Relaxed structures: amorphous Si71B29 oxynitride with 25% N

A learned potential made each cell by melting and quenching, and DFT then relaxed it at 0 K.

A cell of the glass, with its volume free (B11N15O46Si26), relaxed in r2SCAN+rVV10:
98
Lattice="11.1111 0 0 0 11.1111 0 0 0 11.1111" pbc="T T T"
B 8.181 8.037 0.092
Si 2.483 9.038 0.09
O 5.792 10.961 0.227
O 7.518 4.07 0.299
Si 0.082 5.958 0.286
O 1.441 10.265 0.255
O 9.818 5.245 0.746
Si 2.425 4.978 0.809
O 9.322 2.33 0.989
O 9.017 8.366 1.131
Si 7.991 3.114 1.542
N 1.285 6.135 1.512
O 2.659 8.375 1.555
O 7.912 10.487 1.593
N 2.838 3.745 1.789
B 8.856 9.472 1.905
O 7.089 1.871 2.108
B 3.429 2.77 2.344
Si 1.858 7.403 2.596
Si 7.114 0.356 2.717
O 8.096 4.245 2.677
O 5.606 10.879 2.724
O 4.029 1.788 2.902
N 9.464 9.588 3.148
O 3.094 10.49 3.304
Si 4.369 0.319 3.546
O 2.894 6.47 3.458
N 1.063 8.597 3.705
Si 10.745 9.549 4.215
Si 8.119 4.447 4.264
Si 1.957 9.982 4.306
N 7.61 0.124 4.374
Si 8.361 9.605 4.514
O 9.676 4.346 4.617
N 0.579 10.977 4.557
N 7.169 8.503 4.667
O 7.11 3.283 4.796
O 5.126 5.7 4.837
Si 3.64 6.288 4.879
O 7.642 5.791 5
N 4.794 0.507 5.178
O 2.384 1.665 5.227
O 3.801 7.808 5.408
O 11.031 2.468 5.477
O 9.71 9.415 5.504
Si 0.861 1.182 5.635
Si 6.449 0.302 5.653
O 4.603 3.023 5.848
Si 6.328 5.968 5.937
B 6.649 8.545 5.923
O 2.498 9.898 5.853
Si 3.79 1.642 6.031
Si 10.403 3.873 5.956
O 2.789 5.442 5.987
Si 6.209 3.129 6.127
O 0.303 5.044 6.411
Si 2.88 8.496 6.524
O 6.659 1.612 6.64
N 6.504 9.942 6.637
O 6.27 7.415 6.682
O 1.578 7.548 6.819
N 6.282 4.614 7.047
Si 1.558 5.897 6.963
O 9.3 3.635 7.126
O 0.902 0.994 7.278
O 3.43 1.469 7.624
O 3.796 8.781 7.814
B 6.187 10.106 7.921
Si 1.959 1.637 8.34
B 6.223 4.256 8.458
Si 8.741 3.602 8.634
O 1.689 3.217 8.705
N 1.633 5.704 8.665
O 7.148 3.256 8.781
N 6.006 10.419 9.184
B 1.526 4.444 9.308
Si 3.765 8.182 9.31
O 9.675 2.562 9.449
O 5.327 4.624 9.432
O 8.859 5.05 9.354
O 4.746 6.897 9.402
B 1.194 6.949 9.552
O 1.917 0.763 9.698
B 4.572 5.647 9.945
N 2.203 7.917 9.902
N 11.05 6.95 10.141
O 8.325 0.577 10.323
B 5.072 10.33 10.336
O 7.675 9.041 10.445
N 3.991 9.458 10.448
B 1.049 0.218 10.609
Si 7.207 10.584 10.557
Si 9.57 1.55 10.698
O 1.238 4.513 10.745
O 10.917 0.706 10.836
Si 8.48 5.307 10.914
O 3.686 5.444 10.988
O 7.776 6.756 10.996

A cell of the glass, with its volume free (B11N15O46Si26), relaxed in r2SCAN+rVV10:
98
Lattice="11.2466 0 0 0 11.2466 0 0 0 11.2466" pbc="T T T"
B 7.326 5.222 0.111
B 8.476 9.821 0.118
Si 2.028 1.632 0.208
O 7.469 3.827 0.266
O 1.315 4.867 0.253
O 0.517 9.383 0.412
O 8.245 6.194 0.463
O 4.338 7.274 0.575
O 8.056 11.051 0.631
N 3.341 0.835 1.112
Si 3.51 10.309 1.088
O 0.945 2.43 1.166
O 4.985 3.17 1.218
N 8.63 8.923 1.272
O 4.997 9.647 1.318
Si 0.97 4.014 1.571
Si 8.145 7.313 1.654
Si 5.108 8.052 1.758
Si 4.472 1.839 1.991
O 6.585 7.47 2.002
Si 0.915 9.066 1.954
O 10.855 4.732 2.129
Si 8.174 10.406 2.138
O 5.761 0.872 2.2
N 2.572 9.45 2.284
N 0.549 7.467 2.445
O 2.172 4.133 2.662
Si 10.683 6.192 2.827
O 9.216 0.045 2.997
N 9.048 6.718 3.038
O 0.229 10.143 2.952
O 4.45 7.824 3.213
O 6.916 10.322 3.161
B 6.132 0.195 3.313
N 3.97 2.266 3.599
Si 3.195 8.703 3.714
B 1.056 7.122 3.795
Si 10.376 10.714 3.945
Si 2.7 3.387 3.998
O 0.231 6.12 4.296
O 2.099 7.706 4.395
N 5.718 0.684 4.602
O 1.417 2.551 4.607
Si 8.425 6.426 4.62
B 4.644 1.664 4.74
N 7.239 5.377 4.846
O 9.791 9.493 4.815
O 10.967 0.63 4.896
O 3.662 9.657 4.931
O 3.127 4.544 5.03
Si 1.026 1.296 5.519
B 6.458 0.322 5.739
N 9.148 7.165 5.981
N 4.212 2.04 6.072
Si 9.959 8.691 6.198
B 3.006 4.771 6.384
Si 6.766 4.991 6.397
O 6.062 3.532 6.487
Si 3.946 9.429 6.527
B 4.744 3.247 6.63
O 0.266 8.556 6.606
O 7.186 0.011 6.656
N 1.776 0.738 6.799
O 2.084 5.666 6.817
O 5.258 8.545 6.786
O 5.699 6.034 7.066
Si 3.382 1.006 7.179
O 3.846 4.12 7.249
O 4.212 10.864 7.162
O 2.736 8.697 7.267
O 8.086 5.068 7.444
O 9.266 9.496 7.427
Si 8.617 6.577 7.573
Si 5.787 7.45 7.845
Si 1.279 8.465 7.866
B 1.579 5.776 8.086
N 7.414 7.671 8.231
O 1.244 7.001 8.568
O 9.713 7.235 8.634
O 3.709 1.567 8.655
Si 8.74 8.626 8.699
O 1.412 4.649 8.85
O 0.954 9.548 9.043
O 9.491 0.922 9.145
O 4.925 7.422 9.226
B 9.114 11.07 9.475
B 3.934 2.413 9.666
O 5.229 2.825 9.923
N 8.772 9.77 9.957
O 3.468 5.454 10.129
Si 2.225 4.443 10.236
N 2.781 2.841 10.484
Si 4.691 6.427 10.486
Si 1.381 10.124 10.478
O 1.208 0.487 10.641
N 5.968 5.382 10.865
O 2.945 9.858 10.867
Si 5.835 3.68 11.168

A cell of the glass, with its volume free (B11N15O46Si26), relaxed in r2SCAN+rVV10:
98
Lattice="10.657 0 0 0 10.657 0 0 0 10.657" pbc="T T T"
O 3.376 8.143 0.061
O 0.907 1.576 0.158
O 5.292 6.068 0.185
B 4.348 1.523 0.272
O 3.338 2.409 0.471
Si 10.024 1.636 0.747
O 1.265 4.044 0.688
N 7.364 4.114 0.672
N 9.58 10.614 0.903
N 0.849 8.91 1.069
Si 6.429 5.53 1.184
O 4.827 0.928 1.402
Si 2.511 8.445 1.401
O 7.414 6.723 1.668
B 10.449 9.687 1.735
N 9.806 2.924 1.921
Si 8.255 3.685 2.13
O 2.902 7.046 2.144
Si 0.589 3.916 2.196
O 3.098 9.725 2.166
O 5.646 5.012 2.531
Si 4.253 0.071 2.639
N 0.475 5.426 2.806
O 7.221 2.68 2.878
O 8.426 5.009 3.014
B 10.238 6.331 3.012
B 7.958 6.454 3.028
O 1.53 2.926 3.121
O 10.19 9.553 3.062
O 5.598 9.985 3.146
N 9.276 7.27 3.276
Si 3.197 6.905 3.713
B 6.01 5.338 3.819
B 9.558 8.593 3.828
O 3.628 0.822 3.936
O 7.928 0.47 4.034
N 6.875 6.467 4.119
O 4.508 7.738 4.188
Si 7.425 2.018 4.321
O 3.208 5.385 4.254
O 1.891 7.656 4.299
Si 6.455 10.484 4.408
Si 1.725 2.896 4.722
B 4.024 4.369 4.704
O 5.38 4.556 4.781
N 5.95 1.435 5.022
Si 5.952 7.582 4.996
O 8.516 2.963 5.074
N 3.402 3.146 5.098
O 9.262 8.888 5.128
Si 4.266 1.641 5.228
O 0.545 3.859 5.349
N 6.661 9.132 5.402
O 1.293 1.516 5.481
Si 1.738 8.126 5.809
O 1.619 9.702 5.812
Si 9.704 3.636 5.924
Si 8.183 9.428 6.217
O 9.336 5.167 6.35
O 0.386 7.37 6.287
O 5.468 6.805 6.354
Si 1.962 0.464 6.49
N 3.639 0.871 6.676
O 2.98 7.694 6.721
N 8.655 0.273 6.802
Si 10.394 6.164 7.041
B 9.237 1.374 7.051
O 9.771 2.574 7.211
Si 4.158 6.722 7.256
O 3.415 5.24 7.387
O 8.084 8.507 7.565
O 5.989 0.171 7.824
O 1.307 0.269 7.99
Si 4.38 0.403 8.175
N 0.722 5.38 8.197
O 9.479 6.872 8.34
Si 2.332 4.887 8.563
B 8.861 8.187 8.588
B 1.949 9.869 8.638
O 4.64 7.232 8.692
O 3.314 9.918 8.716
O 7.104 2.565 8.921
O 2.169 3.314 8.98
Si 6.56 1.001 9.149
O 1.234 8.762 9.05
O 9.041 4.627 9.413
Si 10.21 5.697 9.411
N 4.904 1.213 9.643
N 9.273 8.866 9.784
O 2.865 5.702 9.863
O 7.617 0.073 9.975
Si 8.074 3.406 9.951
Si 4.047 6.793 10.123
O 9.128 2.21 10.2
Si 0.22 8.335 10.258
B 8.768 10.109 10.425
Si 1.925 2.82 10.524
O 0.078 6.701 10.531
